Relaxed structures from a DFT study of CF3COOH adsorbed on bare NiSi(010), in the setting Pnma, whose b is the shortest axis

They can include metastable forms and reference structures, such as a clean host or a free molecule. Learned potentials proposed many of the starting structures, and made any amorphous part.

A slab (C2F3HNi40O2Si40), relaxed in r2SCAN+rVV10 with the first 32 atoms held:
88
Lattice="10.1792 0 0 0 11.0949 0 0 0 28" pbc="T T F"
Si 4.181 0.468 5
Si 9.271 0.468 5
Si 1.636 2.305 5
Si 6.726 2.305 5
Ni 5.048 3.819 5
Ni 10.138 3.819 5
Ni 2.503 4.502 5
Ni 7.593 4.502 5
Si 4.181 6.016 5
Si 9.271 6.016 5
Si 1.636 7.853 5
Si 6.726 7.853 5
Ni 5.048 9.367 5
Ni 10.138 9.367 5
Ni 2.503 10.049 5
Ni 7.593 10.049 5
Ni 2.586 1.046 6.674
Ni 7.676 1.046 6.674
Ni 0.041 1.728 6.674
Ni 5.131 1.728 6.674
Si 3.453 3.242 6.674
Si 8.543 3.242 6.674
Si 0.908 5.079 6.674
Si 5.998 5.079 6.674
Ni 2.586 6.593 6.674
Ni 7.676 6.593 6.674
Ni 0.041 7.276 6.674
Ni 5.131 7.276 6.674
Si 3.453 8.79 6.674
Si 8.543 8.79 6.674
Si 0.908 10.627 6.674
Si 5.998 10.627 6.674
Si 4.185 0.476 8.347
Si 9.255 0.486 8.349
Si 1.639 2.298 8.344
Ni 5.042 3.786 8.325
Ni 10.127 3.797 8.329
Ni 7.578 4.479 8.333
Si 4.171 5.974 8.315
Si 9.27 5.964 8.293
Si 1.633 7.898 8.309
Si 6.711 7.891 8.293
Ni 5.037 9.381 8.338
Ni 7.583 10.077 8.347
Si 6.742 2.279 8.371
Ni 2.479 4.474 8.392
Ni 10.124 9.395 8.371
Ni 2.495 10.072 8.356
Ni 2.56 6.594 9.932
Ni 7.659 6.594 9.885
Ni 5.141 7.247 9.944
Ni 0.022 7.256 9.912
Ni 2.594 1.068 10.042
Ni 0.046 1.737 10.004
Ni 5.147 1.704 10.041
Si 3.495 3.219 10.05
Si 0.835 5.091 10.036
Si 5.977 5.086 9.976
Si 3.471 8.747 9.992
Si 8.51 8.75 9.976
Si 6.048 10.624 10.043
Ni 7.702 1.095 10.131
Si 8.572 3.28 10.058
Si 0.903 10.671 10.065
Ni 2.463 4.545 11.473
Ni 7.528 4.604 11.532
Ni 5.071 9.271 11.518
Ni 10.082 9.293 11.479
Ni 2.478 9.979 11.518
Si 4.219 0.276 11.585
Si 1.603 2.449 11.618
Si 6.696 2.467 11.648
Ni 4.996 3.899 11.576
Si 4.18 6.018 11.607
Si 9.223 6.111 11.637
Si 1.647 7.871 11.582
Ni 7.587 9.978 11.562
Si 9.32 0.371 11.71
Ni 10.036 3.945 11.679
Si 6.823 7.814 11.656
O 1.277 1.603 13.06
C 10.103 1.412 13.249
H 8.561 2.696 13.372
O 9.536 2.749 13.353
C 9.899 0.727 14.604
F 0.244 10.591 14.6
F 8.574 0.617 14.844
F 0.263 1.409 15.61

A slab (C2F3HNi40O2Si40), relaxed in r2SCAN+rVV10 with the first 32 atoms held:
88
Lattice="10.1792 0 0 0 11.0949 0 0 0 28" pbc="T T F"
Si 4.181 0.468 5
Si 9.271 0.468 5
Si 1.636 2.305 5
Si 6.726 2.305 5
Ni 5.048 3.819 5
Ni 10.138 3.819 5
Ni 2.503 4.502 5
Ni 7.593 4.502 5
Si 4.181 6.016 5
Si 9.271 6.016 5
Si 1.636 7.853 5
Si 6.726 7.853 5
Ni 5.048 9.367 5
Ni 10.138 9.367 5
Ni 2.503 10.049 5
Ni 7.593 10.049 5
Ni 2.586 1.046 6.674
Ni 7.676 1.046 6.674
Ni 0.041 1.728 6.674
Ni 5.131 1.728 6.674
Si 3.453 3.242 6.674
Si 8.543 3.242 6.674
Si 0.908 5.079 6.674
Si 5.998 5.079 6.674
Ni 2.586 6.593 6.674
Ni 7.676 6.593 6.674
Ni 0.041 7.276 6.674
Ni 5.131 7.276 6.674
Si 3.453 8.79 6.674
Si 8.543 8.79 6.674
Si 0.908 10.627 6.674
Si 5.998 10.627 6.674
Si 4.184 0.475 8.346
Si 1.641 2.296 8.344
Ni 5.042 3.785 8.328
Ni 10.129 3.796 8.329
Ni 7.576 4.479 8.334
Si 4.17 5.975 8.314
Si 9.27 5.963 8.293
Si 1.633 7.897 8.31
Si 6.709 7.893 8.292
Ni 5.035 9.381 8.339
Ni 7.583 10.079 8.348
Si 9.254 0.489 8.35
Si 6.741 2.276 8.373
Ni 2.481 4.473 8.39
Ni 10.125 9.395 8.372
Ni 2.495 10.071 8.355
Ni 2.562 6.593 9.935
Ni 7.66 6.595 9.879
Ni 5.138 7.249 9.944
Ni 0.024 7.255 9.912
Ni 2.596 1.067 10.043
Ni 0.048 1.737 10.007
Ni 5.143 1.7 10.041
Si 8.57 3.277 10.048
Si 0.841 5.092 10.033
Si 5.97 5.095 9.972
Si 3.468 8.747 9.994
Si 8.51 8.746 9.973
Si 6.047 10.62 10.046
Ni 7.697 1.093 10.142
Si 3.492 3.22 10.051
Si 0.906 10.67 10.064
Ni 2.46 4.543 11.48
Ni 7.526 4.616 11.514
Ni 5.071 9.265 11.521
Ni 10.084 9.292 11.476
Ni 2.474 9.975 11.525
Si 4.216 0.268 11.585
Si 1.606 2.444 11.623
Si 6.707 2.489 11.626
Ni 4.997 3.9 11.576
Si 4.179 6.019 11.617
Si 9.23 6.107 11.639
Si 1.646 7.864 11.589
Ni 7.588 9.972 11.561
Si 9.32 0.368 11.7
Ni 10.033 3.932 11.655
Si 6.824 7.808 11.655
O 1.29 1.59 13.069
C 10.106 1.381 13.239
O 9.442 2.668 13.326
H 9.731 3.092 14.152
C 9.909 0.676 14.582
F 0.437 10.645 14.653
F 8.615 0.379 14.774
F 0.112 1.475 15.603

A slab (C2F3HNi40O2Si40), relaxed in r2SCAN+rVV10 with the first 32 atoms held:
88
Lattice="10.1792 0 0 0 11.0949 0 0 0 28" pbc="T T F"
Si 4.181 0.468 5
Si 9.271 0.468 5
Si 1.636 2.305 5
Si 6.726 2.305 5
Ni 5.048 3.819 5
Ni 10.138 3.819 5
Ni 2.503 4.502 5
Ni 7.593 4.502 5
Si 4.181 6.016 5
Si 9.271 6.016 5
Si 1.636 7.853 5
Si 6.726 7.853 5
Ni 5.048 9.367 5
Ni 10.138 9.367 5
Ni 2.503 10.049 5
Ni 7.593 10.049 5
Ni 2.586 1.046 6.674
Ni 7.676 1.046 6.674
Ni 0.041 1.728 6.674
Ni 5.131 1.728 6.674
Si 3.453 3.242 6.674
Si 8.543 3.242 6.674
Si 0.908 5.079 6.674
Si 5.998 5.079 6.674
Ni 2.586 6.593 6.674
Ni 7.676 6.593 6.674
Ni 0.041 7.276 6.674
Ni 5.131 7.276 6.674
Si 3.453 8.79 6.674
Si 8.543 8.79 6.674
Si 0.908 10.627 6.674
Si 5.998 10.627 6.674
Si 4.189 0.48 8.343
Si 6.712 2.312 8.328
Ni 5.03 3.797 8.347
Ni 7.584 4.502 8.322
Si 4.17 5.972 8.307
Si 9.272 6.001 8.316
Si 1.627 7.89 8.302
Si 6.716 7.894 8.312
Ni 10.126 9.383 8.342
Ni 2.498 10.073 8.326
Ni 7.583 10.071 8.345
Si 9.278 0.478 8.359
Si 1.63 2.288 8.352
Ni 10.134 3.803 8.355
Ni 2.488 4.47 8.388
Ni 5.025 9.389 8.379
Ni 2.567 6.606 9.94
Ni 7.683 6.622 9.929
Ni 5.099 7.256 9.925
Ni 2.623 1.056 10.022
Ni 7.647 1.071 9.998
Si 8.561 3.251 10.015
Si 0.879 5.125 9.999
Si 6.007 5.121 9.979
Ni 0.044 7.293 9.966
Si 3.385 8.781 10.009
Si 8.546 8.784 10.013
Si 0.955 10.623 10.033
Si 6.003 10.639 10.046
Ni 0.044 1.695 10.08
Ni 5.133 1.691 10.058
Si 3.472 3.194 10.079
Ni 5.038 3.893 11.529
Ni 10.086 3.888 11.538
Ni 2.443 4.518 11.505
Ni 7.595 4.601 11.509
Ni 5.002 9.269 11.453
Si 9.184 0.341 11.571
Si 6.781 2.504 11.579
Si 4.183 5.982 11.588
Si 6.726 7.831 11.609
Si 1.665 7.88 11.62
Ni 10.119 9.357 11.563
Ni 7.521 9.972 11.564
Si 1.585 2.383 11.659
Si 9.317 6.037 11.661
Ni 2.451 10.066 11.716
Si 4.268 0.296 11.766
C 1.955 0.098 13.089
O 1.662 1.363 13.079
O 4.537 0.919 13.269
H 5.029 1.748 13.335
C 1.81 10.654 14.524
F 2.504 9.525 14.69
F 0.51 10.379 14.764
F 2.218 0.438 15.439

A slab (C2F3HNi40O2Si40), relaxed in r2SCAN+rVV10 with the first 32 atoms held:
88
Lattice="10.1792 0 0 0 11.0949 0 0 0 28" pbc="T T F"
Si 4.181 0.468 5
Si 9.271 0.468 5
Si 1.636 2.305 5
Si 6.726 2.305 5
Ni 5.048 3.819 5
Ni 10.138 3.819 5
Ni 2.503 4.502 5
Ni 7.593 4.502 5
Si 4.181 6.016 5
Si 9.271 6.016 5
Si 1.636 7.853 5
Si 6.726 7.853 5
Ni 5.048 9.367 5
Ni 10.138 9.367 5
Ni 2.503 10.049 5
Ni 7.593 10.049 5
Ni 2.586 1.046 6.674
Ni 7.676 1.046 6.674
Ni 0.041 1.728 6.674
Ni 5.131 1.728 6.674
Si 3.453 3.242 6.674
Si 8.543 3.242 6.674
Si 0.908 5.079 6.674
Si 5.998 5.079 6.674
Ni 2.586 6.593 6.674
Ni 7.676 6.593 6.674
Ni 0.041 7.276 6.674
Ni 5.131 7.276 6.674
Si 3.453 8.79 6.674
Si 8.543 8.79 6.674
Si 0.908 10.627 6.674
Si 5.998 10.627 6.674
Si 1.614 2.295 8.337
Ni 7.576 4.462 8.335
Si 4.18 5.952 8.291
Si 9.267 5.957 8.277
Si 1.63 7.929 8.274
Si 6.711 7.913 8.282
Ni 2.493 10.093 8.334
Ni 7.594 10.092 8.348
Si 4.204 0.497 8.359
Si 9.267 0.518 8.39
Si 6.727 2.258 8.399
Ni 5.037 3.771 8.35
Ni 10.122 3.786 8.351
Ni 2.485 4.465 8.373
Ni 5.033 9.405 8.363
Ni 10.121 9.42 8.37
Ni 7.668 6.589 9.841
Ni 2.579 6.615 9.857
Ni 0.048 7.269 9.87
Ni 5.118 7.261 9.887
Ni 2.599 1.069 9.957
Si 0.87 5.141 9.969
Si 5.976 5.11 9.966
Si 8.525 8.73 9.956
Si 3.422 8.775 9.98
Ni 0.055 1.702 10.121
Ni 5.115 1.7 10.141
Si 3.467 3.226 10.079
Si 8.583 3.266 10.071
Si 0.923 10.645 10.101
Si 6.033 10.644 10.05
Ni 7.694 1.083 10.18
Ni 2.455 4.634 11.461
Ni 7.567 4.666 11.516
Ni 5.051 9.25 11.45
Ni 10.078 9.227 11.49
Ni 7.539 9.891 11.53
Si 1.644 2.49 11.647
Si 6.729 2.556 11.623
Ni 4.998 3.948 11.566
Ni 10.098 3.974 11.568
Si 4.193 6.083 11.605
Si 9.297 6.142 11.637
Si 6.772 7.733 11.612
Si 1.694 7.841 11.58
Ni 2.456 9.989 11.607
Si 4.226 0.265 11.719
Si 9.247 0.278 11.763
C 2.862 0.455 12.964
O 2.086 1.606 12.992
O 9.37 0.929 13.266
H 10.156 0.72 13.788
C 2.906 11.012 14.365
F 3.596 9.865 14.45
F 1.647 10.76 14.825
F 3.452 0.783 15.237

A slab (C2F3HNi40O2Si40), relaxed in rev-vdW-DF2 with the first 32 atoms held:
88
Lattice="10.2708 0 0 0 11.1947 0 0 0 28.252" pbc="T T F"
Si 4.219 0.472 5.045
Si 9.354 0.472 5.045
Si 1.651 2.326 5.045
Si 6.787 2.326 5.045
Ni 5.093 3.853 5.045
Ni 10.229 3.853 5.045
Ni 2.526 4.543 5.045
Ni 7.661 4.543 5.045
Si 4.219 6.07 5.045
Si 9.354 6.07 5.045
Si 1.651 7.924 5.045
Si 6.787 7.924 5.045
Ni 5.093 9.451 5.045
Ni 10.229 9.451 5.045
Ni 2.526 10.139 5.045
Ni 7.661 10.139 5.045
Ni 2.609 1.055 6.734
Ni 7.745 1.055 6.734
Ni 0.041 1.744 6.734
Ni 5.177 1.744 6.734
Si 3.484 3.271 6.734
Si 8.62 3.271 6.734
Si 0.916 5.125 6.734
Si 6.052 5.125 6.734
Ni 2.609 6.652 6.734
Ni 7.745 6.652 6.734
Ni 0.041 7.341 6.734
Ni 5.177 7.341 6.734
Si 3.484 8.869 6.734
Si 8.62 8.869 6.734
Si 0.916 10.723 6.734
Si 6.052 10.723 6.734
Si 9.338 5.987 8.333
Si 1.651 7.997 8.35
Si 6.751 7.984 8.344
Si 4.198 0.517 8.449
Si 9.319 0.507 8.43
Si 1.642 2.287 8.439
Ni 5.085 3.808 8.405
Ni 10.215 3.812 8.396
Ni 7.642 4.493 8.419
Si 4.2 6.006 8.37
Ni 5.074 9.494 8.42
Ni 10.209 9.497 8.423
Ni 2.516 10.181 8.427
Ni 7.642 10.182 8.423
Si 6.789 2.277 8.467
Ni 2.498 4.491 8.46
Ni 7.726 6.659 9.904
Ni 0.031 7.327 9.883
Si 6.037 5.141 10.046
Ni 2.585 6.661 9.956
Ni 5.177 7.31 9.982
Si 8.593 8.815 10.02
Ni 0.032 1.717 10.12
Si 0.846 5.163 10.075
Si 3.496 8.825 10.06
Ni 2.583 1.076 10.209
Ni 5.182 1.719 10.183
Si 3.514 3.255 10.163
Si 8.707 3.341 10.194
Si 0.927 10.702 10.167
Si 6.11 10.725 10.155
Ni 7.768 1.122 10.271
Ni 2.466 4.637 11.561
Ni 7.622 4.733 11.621
Ni 10.17 9.249 11.578
Ni 5.112 9.314 11.606
Ni 2.486 10.001 11.646
Ni 7.66 10.011 11.649
Si 4.221 0.235 11.703
Si 1.539 2.52 11.732
Si 6.781 2.585 11.745
Ni 5.036 3.984 11.671
Si 4.208 6.127 11.707
Si 9.32 6.33 11.728
Si 1.689 7.844 11.714
Si 6.884 7.831 11.736
Si 9.407 0.273 11.787
Ni 10.142 4.156 11.802
O 9.989 0.91 13.259
C 0.635 1.934 13.427
O 10.196 3.182 13.687
H 9.356 2.963 14.144
F 2.12 0.426 14.509
C 1.484 1.61 14.665
F 2.42 2.565 14.864
F 0.729 1.53 15.787

A slab (C2F3HNi40O2Si40), relaxed in vdW-DF2 with the first 32 atoms held:
88
Lattice="10.5823 0 0 0 11.5342 0 0 0 29.1088" pbc="T T F"
Si 4.347 0.486 5.198
Si 9.638 0.486 5.198
Si 1.701 2.396 5.198
Si 6.992 2.396 5.198
Ni 5.248 3.97 5.198
Ni 10.54 3.97 5.198
Ni 2.602 4.68 5.198
Ni 7.894 4.68 5.198
Si 4.347 6.254 5.198
Si 9.638 6.254 5.198
Si 1.701 8.164 5.198
Si 6.992 8.164 5.198
Ni 5.248 9.738 5.198
Ni 10.54 9.738 5.198
Ni 2.602 10.447 5.198
Ni 7.894 10.447 5.198
Ni 2.688 1.087 6.938
Ni 7.98 1.087 6.938
Ni 0.043 1.796 6.938
Ni 5.334 1.796 6.938
Si 3.59 3.37 6.938
Si 8.881 3.37 6.938
Si 0.944 5.28 6.938
Si 6.236 5.28 6.938
Ni 2.688 6.854 6.938
Ni 7.98 6.854 6.938
Ni 0.043 7.564 6.938
Ni 5.334 7.564 6.938
Si 3.59 9.138 6.938
Si 8.881 9.138 6.938
Si 0.944 11.048 6.938
Si 6.236 11.048 6.938
Si 9.594 0.478 8.642
Ni 5.261 3.974 8.637
Ni 10.541 3.979 8.638
Si 4.307 6.21 8.639
Si 9.608 6.197 8.612
Si 1.677 8.206 8.632
Si 6.938 8.201 8.611
Si 4.311 0.481 8.653
Si 1.678 2.403 8.654
Si 6.993 2.396 8.678
Ni 2.597 4.626 8.71
Ni 7.895 4.633 8.667
Ni 5.249 9.782 8.662
Ni 10.541 9.787 8.689
Ni 2.613 10.431 8.667
Ni 7.894 10.441 8.663
Ni 7.922 6.884 10.274
Ni 0 7.519 10.28
Si 8.85 9.054 10.333
Ni 2.664 1.14 10.447
Ni 5.335 1.749 10.379
Ni 0.022 1.755 10.358
Si 3.645 3.308 10.403
Si 8.969 3.382 10.448
Si 0.888 5.338 10.384
Si 6.232 5.309 10.358
Ni 2.642 6.883 10.352
Ni 5.303 7.493 10.357
Si 3.623 9.069 10.374
Si 0.98 11.105 10.422
Si 6.297 11.108 10.406
Ni 7.988 1.187 10.519
Ni 2.539 4.644 11.836
Ni 10.498 9.672 11.803
Ni 5.213 4.021 11.934
Ni 7.851 4.724 11.9
Ni 5.273 9.726 11.878
Ni 2.604 10.387 11.896
Ni 7.901 10.383 11.906
Si 4.358 0.325 12.032
Si 1.565 2.533 12.038
Si 4.288 6.141 12.038
Si 1.692 8.258 12.032
Si 9.676 0.318 12.077
Si 6.962 2.574 12.108
Ni 10.46 4.208 12.067
Si 9.517 6.339 12.068
Si 7.029 8.23 12.07
O 10.248 0.955 13.568
C 0.654 1.933 13.757
O 0.001 3.218 14.085
H 9.785 3.026 14.617
F 2.064 0.278 14.786
C 1.503 1.515 14.976
F 2.525 2.405 15.188
F 0.762 1.458 16.132

A slab (C2F3HNi40O2Si40), relaxed in rev-vdW-DF2 with the first 32 atoms held:
88
Lattice="10.2708 0 0 0 11.1947 0 0 0 28.252" pbc="T T F"
Si 4.219 0.472 5.045
Si 9.354 0.472 5.045
Si 1.651 2.326 5.045
Si 6.787 2.326 5.045
Ni 5.093 3.853 5.045
Ni 10.229 3.853 5.045
Ni 2.526 4.543 5.045
Ni 7.661 4.543 5.045
Si 4.219 6.07 5.045
Si 9.354 6.07 5.045
Si 1.651 7.924 5.045
Si 6.787 7.924 5.045
Ni 5.093 9.451 5.045
Ni 10.229 9.451 5.045
Ni 2.526 10.139 5.045
Ni 7.661 10.139 5.045
Ni 2.609 1.055 6.734
Ni 7.745 1.055 6.734
Ni 0.041 1.744 6.734
Ni 5.177 1.744 6.734
Si 3.484 3.271 6.734
Si 8.62 3.271 6.734
Si 0.916 5.125 6.734
Si 6.052 5.125 6.734
Ni 2.609 6.652 6.734
Ni 7.745 6.652 6.734
Ni 0.041 7.341 6.734
Ni 5.177 7.341 6.734
Si 3.484 8.869 6.734
Si 8.62 8.869 6.734
Si 0.916 10.723 6.734
Si 6.052 10.723 6.734
Si 4.23 0.496 8.424
Si 1.615 2.32 8.404
Ni 5.08 3.814 8.417
Ni 10.209 3.83 8.42
Ni 2.506 4.508 8.444
Ni 7.642 4.506 8.406
Si 4.204 6.022 8.374
Si 9.335 6.027 8.361
Si 1.631 7.985 8.357
Si 6.757 7.967 8.366
Ni 5.074 9.485 8.433
Ni 10.21 9.502 8.442
Ni 2.512 10.174 8.401
Ni 7.66 10.174 8.414
Si 9.337 0.519 8.457
Si 6.774 2.283 8.466
Ni 2.623 1.085 10.028
Ni 2.598 6.678 9.969
Ni 7.729 6.653 9.956
Ni 0.04 7.333 9.982
Ni 5.156 7.322 10.002
Si 8.604 8.815 10.043
Si 8.659 3.292 10.144
Si 6.037 5.147 10.056
Si 0.885 5.184 10.054
Si 3.456 8.859 10.07
Si 6.094 10.741 10.115
Ni 0.052 1.713 10.194
Ni 5.162 1.713 10.208
Si 3.511 3.258 10.152
Si 0.944 10.745 10.169
Ni 7.762 1.097 10.251
Ni 5.09 9.368 11.545
Ni 2.474 4.65 11.56
Ni 7.633 4.668 11.615
Ni 10.164 9.351 11.579
Ni 7.604 10 11.621
Si 1.652 2.497 11.725
Si 6.781 2.543 11.742
Ni 5.047 3.966 11.665
Ni 10.19 3.991 11.656
Si 4.218 6.106 11.719
Si 9.366 6.156 11.744
Si 6.811 7.842 11.721
Si 1.685 7.938 11.688
Ni 2.475 10.091 11.705
Si 4.256 0.294 11.815
Si 9.316 0.303 11.86
C 2.882 0.467 13.068
O 2.092 1.613 13.093
O 9.422 0.97 13.373
H 10.232 0.801 13.892
C 2.958 11.135 14.479
F 3.668 9.986 14.563
F 1.703 10.875 14.976
F 3.523 0.829 15.335

A slab (C2F3HNi40O2Si40), relaxed in vdW-DF2 with the first 32 atoms held:
88
Lattice="10.5823 0 0 0 11.5342 0 0 0 29.1088" pbc="T T F"
Si 4.347 0.486 5.198
Si 9.638 0.486 5.198
Si 1.701 2.396 5.198
Si 6.992 2.396 5.198
Ni 5.248 3.97 5.198
Ni 10.54 3.97 5.198
Ni 2.602 4.68 5.198
Ni 7.894 4.68 5.198
Si 4.347 6.254 5.198
Si 9.638 6.254 5.198
Si 1.701 8.164 5.198
Si 6.992 8.164 5.198
Ni 5.248 9.738 5.198
Ni 10.54 9.738 5.198
Ni 2.602 10.447 5.198
Ni 7.894 10.447 5.198
Ni 2.688 1.087 6.938
Ni 7.98 1.087 6.938
Ni 0.043 1.796 6.938
Ni 5.334 1.796 6.938
Si 3.59 3.37 6.938
Si 8.881 3.37 6.938
Si 0.944 5.28 6.938
Si 6.236 5.28 6.938
Ni 2.688 6.854 6.938
Ni 7.98 6.854 6.938
Ni 0.043 7.564 6.938
Ni 5.334 7.564 6.938
Si 3.59 9.138 6.938
Si 8.881 9.138 6.938
Si 0.944 11.048 6.938
Si 6.236 11.048 6.938
Si 4.354 0.474 8.648
Si 1.647 2.437 8.603
Si 4.312 6.219 8.64
Si 9.597 6.226 8.627
Si 1.665 8.213 8.618
Si 6.945 8.193 8.627
Ni 2.609 10.438 8.64
Si 9.612 0.495 8.676
Si 6.967 2.388 8.697
Ni 5.256 3.978 8.661
Ni 10.532 3.995 8.663
Ni 2.603 4.636 8.704
Ni 7.892 4.636 8.657
Ni 5.249 9.781 8.682
Ni 10.539 9.798 8.699
Ni 7.915 10.439 8.65
Ni 2.688 1.149 10.224
Ni 2.652 6.911 10.322
Ni 7.935 6.887 10.309
Ni 0.011 7.537 10.335
Si 8.863 9.055 10.346
Ni 0.04 1.731 10.448
Si 3.637 3.301 10.425
Si 8.926 3.334 10.405
Si 6.232 5.334 10.363
Si 0.918 5.375 10.354
Ni 5.282 7.526 10.357
Si 3.559 9.104 10.38
Si 1.005 11.119 10.419
Si 6.303 11.107 10.356
Ni 7.985 1.161 10.527
Ni 5.304 1.724 10.491
Ni 2.561 4.712 11.81
Ni 10.478 9.746 11.82
Ni 5.239 9.751 11.808
Ni 5.226 4.042 11.927
Ni 10.517 4.06 11.906
Ni 7.878 4.706 11.879
Ni 7.84 10.347 11.884
Si 1.693 2.559 12
Si 4.31 6.169 12.047
Si 1.668 8.295 12.01
Ni 2.563 10.43 11.99
Si 6.969 2.583 12.097
Si 9.614 6.2 12.071
Si 6.956 8.214 12.059
Si 4.378 0.323 12.179
Si 9.565 0.328 12.183
C 2.97 0.531 13.395
O 2.151 1.68 13.374
O 9.693 1.031 13.694
H 10.466 0.817 14.245
C 2.995 0.024 14.817
F 3.732 10.408 14.952
F 1.708 11.27 15.281
F 3.513 0.94 15.706
